Relaxed structures from a DFT study of these cases:
- Sn on Ga's site with added H near the interface of amorphous SiO2 on amorphous InGaZnO4 (model 2)
- Sn on Ga's site near the interface of amorphous SiO2 on amorphous InGaZnO4 (model 2)

They can include metastable forms and reference structures, such as a clean host or a free molecule. Learned potentials proposed many of the starting structures, and made any amorphous part.

A periodic cell (Ga19In20O150Si35SnZn20, charge +1), relaxed in r2SCAN:
245
Lattice="11 0 0 0 11 0 0 0 26.7144" pbc="T T T"
In 0.034 8.979 0.033
O 7.044 1.446 0.127
O 3.566 9.011 0.128
Zn 9.072 1.128 0.234
In 8.487 5.84 0.157
O 7.332 3.94 0.483
Zn 10.758 3.502 0.593
O 6.696 6.898 0.675
Zn 5.923 0.183 0.929
O 6.789 9.476 0.882
O 9.781 10.495 0.981
Ga 2.591 10.466 1.09
Zn 2.673 7.509 1.196
O 9.753 7.724 1.233
Zn 2.361 2.492 1.692
O 3.934 6.185 1.683
O 4.277 0.01 1.787
O 9.603 2.389 1.837
O 1.507 9.112 1.808
O 1.046 4.016 2.019
O 1.661 0.783 2.16
O 9.075 5.303 2.189
In 8.502 9.171 2.194
Zn 10.612 0.648 2.435
In 7.898 3.42 2.526
In 5.726 6.601 2.515
Zn 10.635 6.551 2.48
O 3.527 3.247 2.959
O 1.468 6.775 2.966
In 2.809 5.167 3.15
O 6.65 1.917 3.325
O 7.464 7.62 3.318
Ga 4.622 10.203 3.437
O 6.664 4.91 3.464
O 8.99 10.719 3.534
Ga 1.729 8.514 3.624
In 10.962 3.528 3.717
O 3.633 8.677 3.731
O 6.401 10.123 3.821
Zn 4.844 2.29 3.936
Ga 8.372 5.975 4.028
Zn 1.951 0.788 4.239
O 0.177 1.574 4.253
Ga 7.435 0.598 4.369
O 4.46 6.141 4.418
O 3.891 0.541 4.493
O 9.103 4.025 4.47
O 10.041 6.722 4.48
O 0.995 9.936 4.592
Zn 10.13 0.02 5.143
O 1.507 4.563 5.066
Zn 6.964 8.557 5.079
Ga 5.769 4.951 5.163
O 4.57 3.504 5.539
Ga 3.833 7.6 5.463
O 7.124 6.443 5.565
O 1.913 7.685 5.565
O 8.645 1.244 5.659
Ga 2.77 3.519 6.048
O 5.157 8.869 6.028
In 0.32 6.249 6.057
O 8.38 9.477 6.149
O 6.196 0.878 6.293
O 2.34 1.725 6.278
In 9.005 3.161 6.422
O 6.969 4.099 6.424
Ga 1.183 9.431 6.404
In 4.356 10.984 6.498
O 0.018 10.882 6.925
O 4.147 6.6 7.087
O 9.53 5.3 7.179
Ga 7.669 5.692 7.211
Zn 7.862 0.299 7.285
Zn 6.097 2.585 7.288
O 2.752 9.844 7.25
Ga 0.868 1.426 7.399
O 0.031 8.264 7.381
O 10.844 2.949 7.456
Zn 5.548 7.842 7.682
O 2.823 4.037 7.817
Sn 9.043 8.562 7.762
O 7.446 7.409 8.052
O 8.024 2.184 8.155
Ga 3.015 5.833 8.297
O 1.117 6.03 8.273
O 4.396 0.657 8.591
Zn 10.924 4.49 8.619
Zn 3.287 2.44 8.822
O 8.281 10.041 8.902
O 5.379 3.073 9.006
O 7.177 5.123 9.032
O 1.626 1.307 9.1
Ga 0.627 7.72 9.236
In 3.412 9.845 9.227
O 9.778 7.272 9.32
O 5.204 8.774 9.281
O 2.465 7.878 9.636
Ga 8.556 2.648 9.828
O 4.122 5.795 9.814
Ga 5.592 4.652 9.909
Ga 8.55 6 9.887
O 9.936 1.48 10.187
O 9.457 4.352 10.205
Zn 9.664 10.588 10.204
In 5.246 1.412 10.427
O 0.121 9.261 10.436
Ga 0.683 1.957 10.521
In 6.825 8.958 10.504
O 3.634 2.693 10.805
O 1.009 3.776 10.825
O 7.312 2.153 11.138
Ga 3.683 7.169 11.114
O 3.35 10.684 11.119
O 7.92 7.121 11.203
O 5.942 10.714 11.415
Ga 2.704 3.971 11.633
O 5.925 4.803 11.719
O 8.507 9.794 11.675
In 1.49 10.081 11.808
Zn 10.562 4.63 11.927
O 5.335 7.919 11.939
O 0.829 1.081 12.127
O 2.964 5.741 12.222
O 10.895 6.501 12.161
In 9.623 8.12 12.277
O 2.753 8.327 12.336
In 7.455 0.448 12.62
Zn 6.923 3.445 12.646
In 6.7 6.433 12.821
In 4.335 9.752 12.816
Zn 1.443 7.088 13.128
O 2.572 3.458 13.403
O 0.304 9.004 13.44
O 8.091 4.769 13.516
O 6.125 1.989 13.568
O 10.382 3.588 13.634
O 8.984 0.828 13.852
In 0.956 2.124 13.884
O 8.253 7.54 13.868
O 2.398 10.533 13.856
O 5.634 10.604 14.204
In 3.426 5.116 14.261
O 5.266 6.205 14.418
Si 9.171 4.163 14.595
Si 1.12 9.886 14.58
Si 5.574 1.112 14.825
O 0.132 0.106 15.03
O 2.099 6.566 15.032
Si 9.488 0.061 15.153
O 4.091 1.582 15.264
O 8.886 9.58 15.266
Si 8.173 8.152 15.37
O 8.339 3.082 15.456
O 4.01 8.233 15.592
O 1.594 2.558 15.73
O 9.814 5.154 15.723
Si 5.287 7.239 15.705
O 6.59 8.155 15.739
O 1.45 8.982 15.864
O 6.562 1.278 16.107
Si 2.503 7.782 16.064
Si 3.111 2.485 16.166
O 3.842 4.047 16.172
O 9.142 0.822 16.523
Si 7.981 1.937 16.539
O 8.889 7.367 16.567
O 5.101 6.253 16.971
Si 9.377 5.924 17.097
Si 4.639 4.781 17.454
O 2.568 7.465 17.629
O 3.131 2.01 17.687
O 5.908 3.915 17.862
O 8.18 5.162 17.867
O 8.009 2.519 18.037
O 10.55 6.17 18.174
O 0.733 0.814 18.412
Si 7.39 3.919 18.532
O 3.638 4.862 18.687
Si 1.996 1.8 18.815
Si 2.572 7.924 19.191
O 9.858 9.794 19.249
O 1.383 3.214 19.291
O 2.98 9.47 19.408
Si 10.849 0.066 19.567
Si 10.85 6.562 19.732
O 1.119 7.553 19.762
O 2.887 1.092 19.968
O 3.634 7.07 20.037
O 7.377 3.974 20.135
Si 3.792 5.48 20.191
O 9.93 1.153 20.364
O 9.677 7.441 20.433
O 0.122 5.172 20.533
Si 2.561 10.605 20.505
Si 9.284 9.006 20.598
O 0.964 10.508 20.615
Si 1.252 4.013 20.695
O 5.251 5.285 20.775
O 7.695 9.066 20.957
O 2.649 4.76 21.064
Si 6.492 4.485 21.401
Si 9.393 0.6 21.802
O 0.984 2.88 21.815
O 9.826 9.989 21.828
O 7.77 0.552 21.89
O 3.211 10.462 21.946
O 5.874 3.236 22.216
Si 7.246 10.024 22.222
O 7.331 5.476 22.323
O 5.659 9.863 22.327
O 10.044 1.508 22.962
Si 4.402 10.602 23.006
Si 0.467 2.255 23.204
O 4.88 1.098 23.366
O 9.639 4.992 23.416
O 8.832 7.416 23.367
Si 5.33 2.622 23.59
Si 8.286 5.892 23.56
O 7.87 9.755 23.702
O 1.403 1.203 24.032
O 3.984 3.36 24.174
O 0.468 3.455 24.269
O 0.98 5.975 24.251
Si 8.897 8.687 24.372
O 3.866 9.916 24.358
Si 10.799 4.889 24.51
O 6.5 2.812 24.71
O 3.259 7.326 24.77
O 10.344 9.179 24.819
O 7.628 5.669 24.986
Si 4.022 8.649 25.338
Si 2.096 6.355 25.357
O 5.612 8.348 25.385
Si 1.251 1.243 25.66
Si 3.512 3.514 25.711
O 8.189 8.236 25.789
O 2.788 4.945 25.908
O 10.284 4.921 26.069
O 10.837 1.801 26.23
O 2.434 2.34 26.253
Si 6.436 2.914 26.331
O 1.577 10.781 26.263
O 1.335 7.144 26.546
Si 6.744 8.256 26.503
O 4.827 3.178 26.649

A periodic cell (Ga19In20O150Si35SnZn20, net moment 1 μB), relaxed in r2SCAN:
245
Lattice="11 0 0 0 11 0 0 0 26.7144" pbc="T T T"
In 10.994 9.025 0.049
O 7 1.462 0.147
In 8.427 5.803 0.104
O 3.532 9.034 0.145
Zn 9.034 1.162 0.226
O 7.258 3.964 0.535
Zn 10.752 3.514 0.6
O 6.716 6.914 0.727
O 6.799 9.491 0.894
Zn 5.91 0.186 0.977
O 9.746 10.538 0.977
Ga 2.555 10.503 1.088
Zn 2.664 7.539 1.221
O 9.725 7.796 1.275
Zn 2.387 2.525 1.72
O 3.955 6.213 1.671
O 4.235 0.053 1.774
O 9.56 2.414 1.784
O 1.442 9.163 1.795
O 1.052 4.047 2.001
O 1.634 0.831 2.143
O 9.094 5.322 2.105
In 8.487 9.231 2.258
Zn 10.583 0.718 2.414
Zn 10.694 6.579 2.38
In 7.899 3.431 2.578
In 5.72 6.642 2.565
O 1.49 6.819 2.929
O 3.553 3.301 2.974
In 2.832 5.215 3.163
O 6.626 1.982 3.357
O 7.469 7.631 3.434
Ga 4.569 10.261 3.441
O 8.953 10.826 3.526
O 6.751 5.06 3.632
Ga 1.655 8.579 3.611
O 3.56 8.738 3.669
In 0.044 3.597 3.761
Ga 8.492 5.977 3.844
O 6.369 10.187 3.751
Zn 4.848 2.379 4.022
Zn 1.933 0.827 4.24
O 0.17 1.627 4.233
Ga 7.383 0.65 4.434
O 9.142 4.065 4.409
O 4.437 6.232 4.402
O 3.867 0.62 4.478
O 10.062 6.745 4.451
O 0.948 10.007 4.606
Zn 10.108 0.137 5.114
O 1.543 4.604 5.07
Zn 6.822 8.641 5.071
Ga 5.727 5.141 5.316
Ga 3.735 7.685 5.435
O 1.826 7.755 5.513
O 4.575 3.612 5.62
O 8.631 1.339 5.684
O 5.007 9.004 5.962
O 8.217 9.623 6.018
Ga 2.749 3.55 6.115
In 0.292 6.259 6.107
O 6.651 6.758 6.119
O 6.138 1.02 6.223
O 2.309 1.735 6.281
In 9.03 3.263 6.423
O 7.04 4.257 6.393
Ga 1.168 9.435 6.413
In 4.295 0.078 6.504
O 10.913 10.848 6.946
O 3.982 6.645 7.029
Zn 6.051 2.776 7.229
O 9.562 5.309 7.152
Zn 7.738 0.549 7.343
Ga 7.746 5.819 7.306
O 2.692 9.914 7.278
Ga 0.838 1.409 7.43
O 10.87 2.97 7.443
O 0.015 8.236 7.434
Zn 5.55 7.747 7.498
Sn 9.169 9.015 7.583
O 2.811 4.045 7.877
O 8.001 2.369 8.151
O 1.102 6.046 8.23
Ga 2.99 5.87 8.341
O 8.23 7.449 8.362
O 4.425 0.642 8.59
Zn 0.012 4.462 8.706
O 8.286 10.298 8.83
Zn 3.308 2.441 8.861
O 5.397 3.099 9.012
O 7.161 5.324 9.049
O 5.413 8.761 9.045
O 1.632 1.356 9.094
In 3.541 9.743 9.188
Ga 0.702 7.766 9.284
O 2.577 7.795 9.601
Ga 8.578 2.706 9.84
O 4.141 5.756 9.817
Ga 8.707 6.165 9.826
Ga 5.651 4.678 9.915
O 0.386 9.537 10.068
O 9.946 1.525 10.178
O 9.459 4.383 10.18
O 10.325 7.035 10.246
Zn 9.751 10.611 10.173
In 5.3 1.388 10.417
In 6.907 8.906 10.431
Ga 0.69 1.976 10.526
O 3.644 2.608 10.833
O 1.028 3.803 10.818
O 7.339 2.139 11.13
Ga 3.672 7.099 11.138
O 3.436 10.585 11.076
O 7.876 7.098 11.202
O 6.021 10.648 11.355
Ga 2.735 3.917 11.642
O 8.641 9.718 11.575
O 5.905 4.745 11.748
In 1.527 10.091 11.732
Zn 10.569 4.667 11.921
O 5.302 7.888 11.863
O 0.874 1.083 12.109
O 2.977 5.684 12.236
In 9.652 7.936 12.258
O 2.701 8.261 12.333
In 7.547 0.382 12.527
Zn 6.933 3.398 12.673
In 6.686 6.401 12.797
In 4.351 9.681 12.789
O 10.774 6.293 12.867
Zn 1.458 7.032 13.197
O 0.281 9.075 13.307
O 2.598 3.408 13.415
O 6.168 1.883 13.534
O 10.342 3.467 13.621
O 8.078 4.738 13.552
O 8.16 7.578 13.848
O 2.427 10.507 13.814
O 8.975 0.728 13.867
In 0.956 2.098 13.889
O 5.631 10.505 14.192
In 3.462 5.068 14.26
O 5.27 6.226 14.415
Si 1.124 9.86 14.491
Si 9.18 4.103 14.591
Si 5.608 1.015 14.791
O 0.161 0.074 15.02
O 2.171 6.489 15.1
Si 9.519 10.991 15.164
O 4.139 1.521 15.256
Si 8.16 8.113 15.373
O 8.959 9.502 15.352
O 8.311 3.036 15.456
O 4.018 8.245 15.614
O 1.635 2.495 15.737
Si 5.291 7.244 15.712
O 9.858 5.031 15.759
O 6.592 8.158 15.808
O 1.422 8.905 15.753
O 6.591 1.172 16.084
Si 3.157 2.423 16.149
Si 2.515 7.765 16.058
O 3.889 3.985 16.16
O 9.183 0.789 16.52
Si 7.988 1.87 16.52
O 8.856 7.245 16.525
O 5.089 6.231 16.961
Si 9.403 5.845 17.089
Si 4.653 4.751 17.434
O 2.551 7.527 17.641
O 3.166 1.965 17.684
O 5.924 3.905 17.874
O 8.245 5.076 17.919
O 7.98 2.434 18.031
O 10.567 6.179 18.163
O 0.75 0.789 18.409
Si 7.406 3.848 18.535
O 3.631 4.838 18.655
Si 2.014 1.782 18.795
Si 2.576 7.928 19.209
O 1.389 3.197 19.261
O 9.869 9.78 19.255
O 2.995 9.464 19.471
Si 10.855 0.058 19.564
Si 10.855 6.556 19.721
O 1.128 7.543 19.79
O 2.887 1.095 19.978
O 3.646 7.047 20.02
O 7.376 3.888 20.144
Si 3.794 5.455 20.155
O 9.925 1.143 20.351
O 9.681 7.432 20.436
O 0.122 5.157 20.514
Si 2.558 10.617 20.535
Si 9.286 8.997 20.601
O 0.96 10.515 20.632
Si 1.253 3.998 20.663
O 5.254 5.24 20.733
O 2.651 4.742 21.036
O 7.694 9.061 20.957
Si 6.49 4.452 21.381
Si 9.391 0.598 21.793
O 0.981 2.867 21.786
O 9.819 9.986 21.832
O 7.769 0.55 21.888
O 3.193 10.504 21.987
O 5.868 3.236 22.242
Si 7.238 10.024 22.216
O 7.328 5.474 22.276
O 5.647 9.884 22.312
O 10.037 1.519 22.946
Si 4.404 10.617 23.027
Si 0.462 2.265 23.184
O 4.891 1.104 23.41
O 9.62 4.994 23.4
O 8.809 7.412 23.359
Si 8.261 5.886 23.529
Si 5.318 2.637 23.618
O 7.844 9.745 23.703
O 1.39 1.217 24.021
O 3.963 3.375 24.179
O 0.474 3.482 24.23
O 0.946 6.009 24.264
Si 8.873 8.677 24.372
O 3.885 9.913 24.374
Si 10.782 4.9 24.495
O 6.476 2.844 24.747
O 3.228 7.344 24.794
O 10.317 9.175 24.821
O 7.573 5.648 24.94
Si 2.06 6.376 25.379
O 5.591 8.328 25.437
Si 4.007 8.654 25.368
Si 1.223 1.263 25.65
Si 3.473 3.529 25.711
O 8.168 8.203 25.784
O 2.751 4.96 25.906
O 10.248 4.916 26.047
O 10.805 1.828 26.194
O 2.401 2.356 26.243
O 1.548 10.8 26.249
Si 6.385 2.926 26.37
Si 6.744 8.261 26.537
O 1.304 7.154 26.577
O 4.776 3.192 26.663

A periodic cell (Ga19In20O150Si35SnZn20, net moment 1 μB), relaxed in r2SCAN:
245
Lattice="11 0 0 0 11 0 0 0 26.7144" pbc="T T T"
In 0.029 8.977 0.036
O 7.038 1.442 0.106
O 3.557 9.008 0.123
Zn 9.066 1.121 0.231
In 8.486 5.842 0.167
O 7.325 3.94 0.478
Zn 10.742 3.495 0.602
O 6.693 6.906 0.669
O 6.79 9.487 0.878
Zn 5.933 0.202 0.969
O 9.778 10.488 0.975
Ga 2.584 10.466 1.09
Zn 2.665 7.505 1.203
O 9.744 7.714 1.221
Zn 2.344 2.489 1.702
O 3.935 6.184 1.67
O 4.269 0.006 1.783
O 9.579 2.371 1.808
O 1.496 9.111 1.8
O 1.031 4.006 2.02
O 1.651 0.779 2.152
O 9.074 5.292 2.178
In 8.498 9.169 2.201
Zn 10.595 0.653 2.441
In 7.897 3.412 2.531
Zn 10.63 6.543 2.478
In 5.722 6.603 2.515
O 3.554 3.26 2.908
O 1.47 6.773 2.941
In 2.816 5.167 3.149
O 6.639 1.895 3.293
O 7.463 7.615 3.311
Ga 4.614 10.197 3.435
O 6.658 4.905 3.455
O 8.98 10.723 3.528
Ga 1.721 8.508 3.624
In 10.974 3.544 3.749
O 3.628 8.669 3.71
O 6.396 10.117 3.807
Zn 4.835 2.286 3.918
Ga 8.367 5.968 4.031
Zn 1.937 0.779 4.248
O 0.165 1.574 4.238
Ga 7.415 0.597 4.38
O 4.46 6.143 4.41
O 3.883 0.54 4.481
O 9.088 4.02 4.459
O 10.043 6.711 4.464
O 0.983 9.935 4.584
Zn 10.114 0.018 5.146
O 1.52 4.562 5.051
Zn 6.96 8.552 5.08
Ga 5.765 4.947 5.16
O 4.561 3.499 5.513
Ga 3.828 7.599 5.46
O 1.91 7.687 5.541
O 7.125 6.438 5.554
O 8.639 1.255 5.652
Ga 2.77 3.512 6.045
O 5.15 8.868 6.017
In 0.311 6.255 6.066
O 8.373 9.488 6.136
O 6.195 0.88 6.268
O 2.328 1.719 6.261
In 8.997 3.168 6.426
O 6.952 4.102 6.429
Ga 1.175 9.431 6.401
In 4.352 10.986 6.492
O 0.013 10.883 6.919
O 4.137 6.599 7.081
O 9.514 5.289 7.174
Ga 7.656 5.698 7.216
O 2.749 9.843 7.239
Zn 7.859 0.301 7.283
Zn 6.097 2.578 7.297
Ga 0.864 1.425 7.399
O 10.846 2.951 7.445
O 0.035 8.257 7.377
Zn 5.526 7.851 7.688
O 2.833 4.028 7.811
Sn 9.033 8.564 7.756
O 7.422 7.419 8.037
O 8.019 2.181 8.155
Ga 3.013 5.825 8.298
O 1.116 6.02 8.277
O 4.396 0.659 8.58
Zn 10.913 4.487 8.62
Zn 3.29 2.44 8.827
O 8.267 10.046 8.899
O 5.382 3.069 9.016
O 7.174 5.129 9.039
O 1.628 1.304 9.097
Ga 0.622 7.707 9.24
In 3.394 9.854 9.225
O 9.772 7.257 9.308
O 5.18 8.772 9.293
O 2.46 7.881 9.644
Ga 8.558 2.638 9.831
O 4.119 5.79 9.814
Ga 5.592 4.652 9.916
Ga 8.554 5.988 9.899
O 9.941 1.47 10.177
O 9.456 4.339 10.213
Zn 9.662 10.577 10.197
In 5.239 1.403 10.432
Ga 0.685 1.952 10.523
In 6.822 8.96 10.498
O 0.1 9.232 10.472
O 3.629 2.692 10.81
O 1.01 3.771 10.837
O 7.32 2.15 11.148
Ga 3.685 7.181 11.106
O 3.348 10.698 11.121
O 7.928 7.122 11.21
O 5.94 10.712 11.432
Ga 2.706 3.979 11.633
O 5.921 4.804 11.731
O 8.508 9.801 11.68
In 1.49 10.08 11.813
Zn 10.563 4.625 11.93
O 5.337 7.917 11.944
O 0.821 1.079 12.133
O 2.967 5.75 12.222
O 10.892 6.49 12.195
In 9.638 8.128 12.261
O 2.757 8.336 12.346
In 7.473 0.452 12.615
Zn 6.925 3.446 12.645
In 6.707 6.441 12.822
In 4.346 9.761 12.81
Zn 1.447 7.095 13.13
O 2.584 3.465 13.41
O 8.087 4.766 13.538
O 0.313 9.005 13.466
O 6.148 1.987 13.588
O 10.381 3.579 13.646
O 8.984 0.827 13.88
In 0.97 2.129 13.882
O 8.263 7.548 13.877
O 2.404 10.55 13.869
In 3.442 5.131 14.249
O 5.632 10.599 14.227
O 5.281 6.215 14.436
Si 9.174 4.157 14.604
Si 1.131 9.894 14.593
Si 5.586 1.108 14.835
O 2.114 6.573 15.046
O 0.141 0.108 15.055
Si 9.499 0.059 15.173
O 4.106 1.592 15.272
O 8.904 9.578 15.302
Si 8.185 8.152 15.377
O 8.344 3.083 15.481
O 4.025 8.24 15.622
O 1.603 2.564 15.736
O 9.825 5.145 15.735
Si 5.302 7.247 15.72
O 6.605 8.162 15.764
O 1.47 8.995 15.883
O 6.566 1.273 16.128
Si 2.515 7.788 16.073
Si 3.123 2.496 16.163
O 3.853 4.056 16.178
O 9.15 0.82 16.546
Si 7.986 1.931 16.553
O 8.895 7.359 16.577
O 5.118 6.26 16.99
Si 9.387 5.919 17.1
Si 4.649 4.787 17.456
O 2.571 7.463 17.641
O 3.141 2.018 17.688
O 5.914 3.919 17.876
O 8.197 5.157 17.885
O 8.01 2.512 18.054
O 10.562 6.169 18.177
O 0.74 0.817 18.406
Si 7.397 3.916 18.54
O 3.645 4.866 18.69
Si 2.002 1.806 18.805
Si 2.575 7.925 19.198
O 9.866 9.793 19.242
O 1.385 3.218 19.286
O 2.987 9.471 19.416
Si 10.854 0.069 19.558
Si 10.856 6.563 19.733
O 1.121 7.559 19.773
O 2.889 1.098 19.963
O 7.383 3.974 20.144
O 3.633 7.071 20.05
Si 3.796 5.481 20.193
O 9.931 1.154 20.352
O 9.679 7.442 20.43
O 0.129 5.175 20.537
Si 2.564 10.612 20.503
Si 9.288 9.008 20.591
O 0.967 10.513 20.61
Si 1.256 4.011 20.693
O 5.255 5.289 20.779
O 7.698 9.069 20.946
O 2.654 4.754 21.065
Si 6.492 4.484 21.405
Si 9.393 0.602 21.791
O 0.985 2.873 21.805
O 9.828 9.992 21.818
O 7.77 0.554 21.873
O 3.213 10.477 21.945
O 5.867 3.231 22.209
Si 7.247 10.026 22.212
O 7.326 5.474 22.333
O 5.66 9.864 22.315
O 10.04 1.512 22.95
Si 4.405 10.601 23.006
Si 0.466 2.254 23.198
O 4.893 1.093 23.373
O 9.64 4.999 23.412
O 8.824 7.423 23.36
Si 5.33 2.623 23.59
Si 8.287 5.897 23.564
O 7.875 9.763 23.689
O 1.398 1.199 24.023
O 3.979 3.356 24.165
O 0.981 5.974 24.244
O 0.469 3.458 24.254
O 3.864 9.907 24.348
Si 8.895 8.691 24.369
Si 10.8 4.889 24.509
O 6.504 2.827 24.701
O 3.262 7.322 24.763
O 10.346 9.175 24.812
O 7.633 5.677 24.991
Si 4.02 8.646 25.339
Si 2.097 6.354 25.353
O 5.611 8.353 25.382
Si 1.247 1.24 25.654
Si 3.507 3.509 25.705
O 8.182 8.251 25.781
O 2.787 4.942 25.896
O 10.282 4.915 26.064
O 10.83 1.8 26.211
O 2.429 2.337 26.238
Si 6.435 2.914 26.326
O 1.578 10.779 26.252
O 1.335 7.143 26.537
Si 6.742 8.267 26.504
O 4.824 3.173 26.634

A periodic cell (Ga19In20O150Si35SnZn20, charge +1), relaxed in r2SCAN:
245
Lattice="11 0 0 0 11 0 0 0 26.7144" pbc="T T T"
In 0.014 8.959 0.023
O 7.025 1.411 0.127
In 8.446 5.81 0.132
O 3.547 8.993 0.122
Zn 9.058 1.097 0.238
O 7.306 3.904 0.466
Zn 10.733 3.478 0.579
O 6.652 6.871 0.655
Zn 5.897 0.149 0.924
O 6.769 9.449 0.874
O 9.763 10.466 0.985
Ga 2.57 10.445 1.094
Zn 2.653 7.484 1.188
O 9.716 7.695 1.188
Zn 2.352 2.46 1.695
O 3.891 6.141 1.678
O 9.594 2.357 1.849
O 1.491 9.083 1.806
O 4.254 10.998 1.79
O 1.026 3.982 2.005
O 9.032 5.261 2.138
O 1.64 0.757 2.167
In 8.482 9.135 2.189
Zn 10.617 6.509 2.399
Zn 10.594 0.593 2.454
In 7.868 3.387 2.509
In 5.671 6.596 2.503
O 3.495 3.212 2.99
O 1.435 6.744 2.961
In 2.772 5.135 3.155
O 6.633 1.899 3.348
O 7.396 7.607 3.29
O 6.633 4.891 3.442
Ga 4.608 10.182 3.436
O 8.985 10.667 3.545
Ga 1.746 8.484 3.62
In 10.922 3.451 3.678
O 3.655 8.632 3.697
O 6.386 10.11 3.82
Zn 4.821 2.256 3.967
Ga 8.311 5.955 3.952
Zn 1.932 0.745 4.262
O 0.151 1.517 4.274
O 9.952 6.746 4.319
Ga 7.43 0.568 4.377
O 9.089 4.005 4.447
O 4.437 6.097 4.431
O 3.873 0.503 4.513
O 1.014 9.899 4.608
O 1.45 4.537 5.054
Zn 6.95 8.543 5.078
Ga 5.758 4.918 5.156
Zn 10.112 10.946 5.176
O 7.108 6.428 5.546
O 1.948 7.621 5.52
Ga 3.84 7.551 5.487
O 4.542 3.484 5.569
O 8.643 1.216 5.66
In 0.222 6.272 5.855
O 5.147 8.829 6.037
Ga 2.725 3.502 6.051
O 8.295 9.51 6.18
O 6.172 0.862 6.303
O 2.298 1.706 6.292
In 9.003 3.13 6.403
O 6.974 4.083 6.405
Ga 1.166 9.324 6.413
In 4.346 10.929 6.515
O 10.882 8.081 6.973
O 0 10.786 6.982
O 9.571 5.278 7.108
Ga 7.697 5.681 7.171
O 4.114 6.603 7.153
Zn 7.84 0.276 7.294
Zn 6.08 2.577 7.272
O 2.726 9.788 7.278
Ga 0.838 1.363 7.421
O 10.814 2.895 7.485
Zn 5.575 7.814 7.703
Sn 9.11 8.566 7.728
O 2.73 4.046 7.817
O 7.512 7.388 8.044
O 8.011 2.178 8.157
Ga 2.995 5.813 8.373
Zn 10.979 4.512 8.518
O 4.364 0.669 8.588
Zn 3.257 2.447 8.817
O 1.167 6.013 8.751
O 8.339 10.02 8.92
O 5.353 3.111 8.975
O 7.214 5.115 9.01
O 1.613 1.279 9.122
O 9.837 7.337 9.302
O 5.243 8.836 9.252
In 3.401 9.848 9.257
Ga 8.577 2.699 9.807
O 4.158 5.831 9.847
Ga 8.567 6.071 9.825
Ga 5.621 4.679 9.889
Ga 0.636 7.429 9.942
O 2.467 7.979 9.902
O 9.932 1.508 10.212
O 9.48 4.409 10.18
Zn 9.668 10.616 10.243
In 5.263 1.444 10.395
Ga 0.687 1.955 10.542
In 6.86 9.014 10.489
O 0.06 9.248 10.706
O 3.647 2.705 10.795
O 1.049 3.742 10.904
O 7.32 2.209 11.12
Ga 3.743 7.205 11.185
O 7.998 7.168 11.2
O 3.381 10.71 11.151
O 5.961 10.771 11.414
Ga 2.749 3.985 11.65
O 5.956 4.854 11.7
O 8.48 9.859 11.714
Zn 10.612 4.699 11.841
O 0.107 6.655 11.782
O 5.412 7.959 11.934
In 1.561 10.103 11.897
O 0.821 1.08 12.153
O 2.969 5.768 12.249
In 9.672 8.227 12.277
O 2.873 8.364 12.494
In 7.475 0.525 12.621
Zn 6.937 3.493 12.624
In 6.764 6.47 12.802
In 4.413 9.806 12.833
Zn 1.506 7.144 13.17
O 2.653 3.459 13.421
O 8.117 4.807 13.499
O 6.141 2.055 13.575
O 10.454 3.731 13.6
O 0.353 8.907 13.568
O 9.031 0.894 13.842
In 0.981 2.18 13.859
O 8.379 7.521 13.864
O 2.391 10.574 13.905
O 5.694 10.663 14.223
In 3.462 5.134 14.276
O 5.303 6.208 14.396
Si 9.213 4.227 14.572
Si 1.147 9.886 14.654
Si 5.602 1.175 14.835
O 0.133 0.09 15.06
Si 9.496 0.097 15.142
O 2.123 6.582 15.058
O 8.851 9.633 15.212
O 4.105 1.598 15.27
O 8.424 3.109 15.423
Si 8.23 8.171 15.35
O 4.06 8.225 15.622
O 1.594 2.579 15.718
O 9.818 5.225 15.714
Si 5.332 7.224 15.694
O 6.642 8.128 15.684
O 1.528 9.017 15.948
O 6.584 1.376 16.114
Si 2.554 7.787 16.101
Si 3.112 2.497 16.161
O 3.853 4.053 16.181
O 9.143 0.838 16.521
Si 8.026 1.995 16.526
O 8.952 7.444 16.582
O 5.15 6.237 16.959
Si 9.384 5.975 17.099
Si 4.657 4.781 17.461
O 3.114 2.009 17.678
O 2.617 7.433 17.657
O 8.152 5.235 17.844
O 5.918 3.91 17.884
O 8.081 2.596 18.013
O 10.555 6.16 18.187
O 0.718 0.808 18.401
Si 7.411 3.965 18.525
O 3.642 4.876 18.682
Si 1.981 1.793 18.805
Si 2.584 7.911 19.213
O 9.845 9.781 19.24
O 1.371 3.207 19.286
O 2.99 9.458 19.416
Si 10.835 0.055 19.555
Si 10.856 6.556 19.742
O 1.119 7.553 19.762
O 2.874 1.084 19.956
O 7.408 3.995 20.128
O 3.626 7.058 20.084
Si 3.791 5.465 20.198
O 9.915 1.14 20.353
O 9.677 7.431 20.437
O 0.133 5.169 20.545
Si 2.55 10.598 20.499
Si 9.275 8.995 20.592
O 0.953 10.494 20.598
Si 1.25 3.996 20.696
O 5.256 5.261 20.761
O 7.684 9.049 20.945
O 2.657 4.724 21.064
Si 6.502 4.478 21.392
Si 9.375 0.587 21.79
O 0.974 2.858 21.809
O 9.814 9.979 21.82
O 7.751 0.535 21.874
O 3.188 10.461 21.945
O 5.891 3.226 22.209
Si 7.226 10.007 22.206
O 7.324 5.486 22.308
O 5.638 9.843 22.309
O 10.023 1.497 22.951
Si 4.387 10.588 22.996
Si 0.45 2.235 23.197
O 4.875 1.083 23.343
O 9.624 4.972 23.404
O 8.835 7.404 23.363
Si 8.279 5.884 23.548
Si 5.326 2.605 23.574
O 7.847 9.737 23.686
O 1.378 1.178 24.027
O 3.977 3.34 24.159
O 0.962 5.956 24.241
O 0.454 3.435 24.261
Si 8.876 8.677 24.366
O 3.849 9.908 24.351
Si 10.783 4.868 24.5
O 6.49 2.778 24.702
O 3.234 7.316 24.76
O 10.317 9.184 24.817
O 7.602 5.65 24.963
Si 2.079 6.334 25.345
Si 3.999 8.638 25.329
O 5.589 8.336 25.37
Si 1.228 1.22 25.655
Si 3.494 3.489 25.695
O 8.158 8.216 25.772
O 2.777 4.924 25.888
O 10.261 4.898 26.056
O 10.812 1.777 26.221
O 2.412 2.32 26.241
Si 6.414 2.874 26.322
O 1.557 10.76 26.263
O 1.316 7.118 26.538
Si 6.717 8.233 26.492
O 4.804 3.141 26.636
